Relaxed crystal structures

NiBi2 (C2/m), relaxed in r2SCAN:
{"group": "C2/m", "cell": {"a": 13.041, "b": 4.059, "c": 5.555, "beta": 100.13}, "sites": [["Ni", "4i", 0.2693, 0, 0.1494], ["Bi", "4i", 0.3368, 0, 0.6807], ["Bi", "4i", 0.0901, 0, 0.8103]]}

Bi3S4 (P21/m), relaxed in r2SCAN:
{"group": "P2_1/m", "cell": {"a": 8.828, "b": 3.88, "c": 12.118, "beta": 109.86}, "sites": [["Bi", "2e", 0.6994, 0.75, 0.1118], ["Bi", "2e", 0.0546, 0.25, 0.3522], ["Bi", "2e", 0.5585, 0.25, 0.3704], ["S", "2e", 0.9322, 0.25, 0.1255], ["S", "2e", 0.4712, 0.25, 0.1282], ["S", "2e", 0.3127, 0.75, 0.3787], ["S", "2e", 0.8073, 0.75, 0.368]]}

BiNi3S2 (I4/mmm), relaxed in r2SCAN:
{"group": "I4/mmm", "cell": {"a": 3.732, "c": 14.036}, "sites": [["Bi", "2a", 0, 0, 0], ["Ni", "2b", 0, 0, 0.5], ["Ni", "4d", 0, 0.5, 0.25], ["S", "4e", 0, 0, 0.3426]]}

BiNi3S3 (C2), relaxed in r2SCAN:
{"group": "C2", "cell": {"a": 5.722, "b": 5.723, "c": 15, "beta": 93.79}, "sites": [["Bi", "4c", 0.0549, 0, 0.1046], ["Ni", "4c", 0.0319, 0.8775, 0.6344], ["Ni", "4c", 0.0738, 0.4925, 0.2944], ["Ni", "4c", 0.143, 0.494, 0.5641], ["S", "4c", 0.1028, 0.5388, 0.1456], ["S", "4c", 0.2093, 0.1251, 0.305], ["S", "4c", 0.2271, 0.6222, 0.4299]]}

Ni3Bi5S2 (P-3m1), relaxed in r2SCAN:
{"group": "P-3m1", "cell": {"a": 4.001, "c": 16.103}, "sites": [["Ni", "1a", 0, 0, 0], ["Ni", "2c", 0, 0, 0.1656], ["Bi", "2d", "1/3", "2/3", 0.0864], ["Bi", "2d", "1/3", "2/3", 0.7452], ["S", "2d", "1/3", "2/3", 0.399], ["Bi", "1b", 0, 0, 0.5]]}
